Relaxed structures from a DFT study of perovskite SrTiO3 with 1 Zr for Ti in 4 formula units; (111) film clamped to the lattice of SrRuO3

They can include metastable forms, forms that only their symmetry keeps from distorting, and reference structures, such as a clean host or a free molecule. Many lattices were held, and may come from another functional. Learned potentials proposed many of the starting structures, and made any amorphous part.

A crystal, started in the perovskite structure (12 O, 4 Sr, 3 Ti and 1 Zr atoms), relaxed in PBEsol while clamped as a (111) film:
20
Lattice="3.9165 3.9391 0.1038 3.9001 -3.9001 0 -0.0164 -0.039 -7.904" pbc="T T T"
O 3.972 -2.311 -6.087
Zr 1.943 -1.965 -5.908
O 5.49 -0.045 -5.911
Ti 5.845 -1.949 -5.765
O 2.333 0.065 -5.841
O 3.846 2.349 -5.678
O 2.157 -1.984 -3.872
O 5.687 -1.902 -3.896
Sr 3.907 -3.887 -3.835
Sr 3.894 0.002 -3.793
O 3.929 1.911 -2.069
O 1.888 0.025 -1.993
O 5.958 0.041 -1.853
Ti 5.833 1.956 -1.857
O 3.924 -1.849 -1.776
Ti 1.933 1.935 -1.826
Sr 3.906 -0.001 0.028
O 2.15 1.949 0.021
O 5.704 2.064 0.041
Sr 3.882 3.904 0.063

A crystal, started in the perovskite structure (12 O, 4 Sr, 3 Ti and 1 Zr atoms), relaxed in r2SCAN+rVV10 while clamped as a (111) film:
20
Lattice="3.9226 3.9368 0.1051 3.9096 -3.9096 0 -0.013 -0.0271 -7.9244" pbc="T T T"
O 3.982 -2.317 -6.057
Zr 1.953 -1.962 -5.924
O 5.505 -0.049 -5.926
O 2.335 0.069 -5.854
Ti 5.863 -1.949 -5.784
O 3.853 2.347 -5.728
O 2.11 -1.994 -3.88
O 5.737 -1.903 -3.904
Sr 3.92 -3.893 -3.85
Sr 3.913 0.01 -3.802
O 1.891 0.022 -1.997
O 3.93 1.911 -2.032
O 5.96 0.031 -1.853
Ti 5.863 1.966 -1.859
O 3.927 -1.861 -1.819
Ti 1.952 1.95 -1.836
Sr 3.918 0.003 0.019
O 2.107 1.94 0.02
O 5.749 2.051 0.043
Sr 3.899 3.914 0.063

A crystal, started in the perovskite structure (12 O, 4 Sr, 3 Ti and 1 Zr atoms), relaxed in LDA while clamped as a (111) film:
20
Lattice="3.8751 3.904 0.1083 3.8642 -3.8642 0 -0.0109 -0.0398 -7.8367" pbc="T T T"
O 3.937 -2.318 -6.034
Zr 1.932 -1.948 -5.859
O 5.41 -0.049 -5.836
O 2.337 0.063 -5.803
Ti 5.796 -1.93 -5.729
O 3.805 2.35 -5.618
O 5.626 -1.906 -3.852
Sr 3.881 -3.844 -3.802
O 2.136 -1.958 -3.837
Sr 3.867 0.009 -3.759
O 3.878 1.883 -2.05
O 1.854 0.016 -1.953
O 3.874 -1.833 -1.752
O 5.896 0.033 -1.848
Ti 1.941 1.937 -1.822
Ti 5.803 1.96 -1.834
Sr 3.881 0.011 0.02
O 2.124 1.946 0.034
O 5.621 2.014 0.048
Sr 3.854 3.874 0.057
